Relaxed structures from a DFT study of the aqueous oxidation of the Ge-Si bond of GeH-Si at a corner of a ten-atom cage cut from silicon and capped with H, as on a (111) face, with Si elsewhere (a cluster model of SiGe) by HO2⁻; 3 further explicit waters, multistep oxidation

They can include metastable forms and fragments. Learned potentials proposed many of the starting structures.

The reactants' complex (1 Ge, 23 H, 5 O and 9 Si atoms, charge -1, singlet), relaxed in B3LYP-D4 in a continuum of water:
38
pbc="F F F"
Si -2.081 -1.761 -2.442
Si -1.475 0.261 -3.476
Si 0.859 0.319 -3.745
Si 1.923 0.131 -1.657
Si 1.276 -1.932 -0.765
Si -1.029 -1.962 -0.349
Si -1.819 -0.189 0.958
Ge -1.095 1.883 0.013
Si -2.164 2.057 -2.129
Si 1.247 2.003 -0.43
O 1.307 -0.093 1.728
O 2.751 -0.071 1.967
O 0.038 -0.471 5.196
O 0.684 -2.209 3.093
O 0.589 1.672 3.473
H -3.563 -1.807 -2.281
H -1.693 -2.897 -3.325
H -2.134 0.35 -4.813
H 1.271 -0.798 -4.643
H 1.246 1.594 -4.414
H 3.4 0.161 -1.883
H 1.479 -2.924 -1.869
H 2.116 -2.407 0.36
H -1.428 -3.268 0.255
H -3.31 -0.208 0.883
H -1.459 -0.316 2.39
H -1.546 3.068 0.903
H -3.646 2.028 -1.977
H -1.806 3.345 -2.787
H 2.098 2.309 0.749
H 1.421 3.176 -1.345
H 1.502 -2.716 3.199
H 0.177 0.355 4.678
H 0.839 0.998 2.742
H 0.939 -1.407 2.513
H 0.258 -1.175 4.543
H -0.192 2.133 3.135
H 3.02 0.768 1.555

The products' complex (1 Ge, 23 H, 5 O and 9 Si atoms, charge -1, singlet), relaxed in B3LYP-D4 in a continuum of water:
38
pbc="F F F"
Si 3.679 -0.652 -1.093
Si 2.231 0.539 -2.502
Si 1.257 2.409 -1.448
Si 0.914 2.373 0.887
Si 2.233 0.809 2.04
Si 2.572 -1.209 0.899
Si 0.642 -2.471 0.463
Ge -0.686 -1.681 -1.377
Si 0.619 -0.985 -3.257
Si -1.311 2.069 1.607
O -1.763 0.519 1.549
O -1.631 -0.177 -0.951
O -1.396 -0.875 3.775
O -4.405 -0.021 1.355
O -4.263 -0.329 -1.491
H 4.155 -1.874 -1.8
H 4.874 0.173 -0.759
H 2.999 1.043 -3.679
H 2.166 3.556 -1.738
H -0.032 2.713 -2.131
H 1.373 3.72 1.352
H 1.62 0.548 3.373
H 3.594 1.369 2.29
H 3.474 -2.064 1.729
H -0.194 -2.619 1.685
H 1.085 -3.835 0.055
H -1.751 -2.748 -1.747
H 1.285 -2.165 -3.874
H -0.277 -0.369 -4.274
H -1.352 2.622 3
H -2.199 2.96 0.793
H -1.657 0.027 0.04
H -1.51 -0.368 2.918
H -0.69 -1.511 3.591
H -3.439 0.191 1.468
H -4.494 -0.154 0.388
H -3.277 -0.295 -1.359
H -4.444 -1.238 -1.775

An intermediate (1 Ge, 23 H, 5 O and 9 Si atoms, charge -1, singlet), relaxed in B3LYP-D4 in a continuum of water:
38
pbc="F F F"
Si -2.62 -3.027 1.665
Si -0.36 -3.28 2.245
Si 0.476 -1.182 2.88
Si 0.134 0.535 1.31
Si -2.043 0.515 0.422
Si -2.82 -1.61 -0.195
Si -1.431 -2.348 -1.931
Ge 0.833 -2.058 -1.13
Si 0.886 -3.948 0.378
Si 1.754 0.565 -0.386
O 3.386 2.629 -0.848
O 2.319 2.199 0.05
O 1.975 3.675 -2.897
O 0.696 4.325 0.529
O -0.549 3.857 -1.85
H -3.208 -4.361 1.347
H -3.393 -2.479 2.818
H -0.257 -4.207 3.414
H -0.167 -0.748 4.156
H 1.938 -1.291 3.158
H 0.213 1.803 2.107
H -2.082 1.419 -0.766
H -2.955 1.117 1.439
H -4.263 -1.5 -0.572
H -1.858 -3.723 -2.342
H -1.723 -1.476 -3.112
H 1.644 -2.651 -2.362
H 2.271 -4.239 0.866
H 0.359 -5.258 -0.119
H 3.032 -0.167 -0.222
H 1.363 0.833 -1.791
H 1.036 3.736 -2.584
H 2.23 4.588 -3.102
H 2.879 3.044 -1.602
H 0.198 4.13 1.337
H 1.312 3.556 0.42
H -0.221 4.034 -0.932
H -0.985 2.993 -1.796
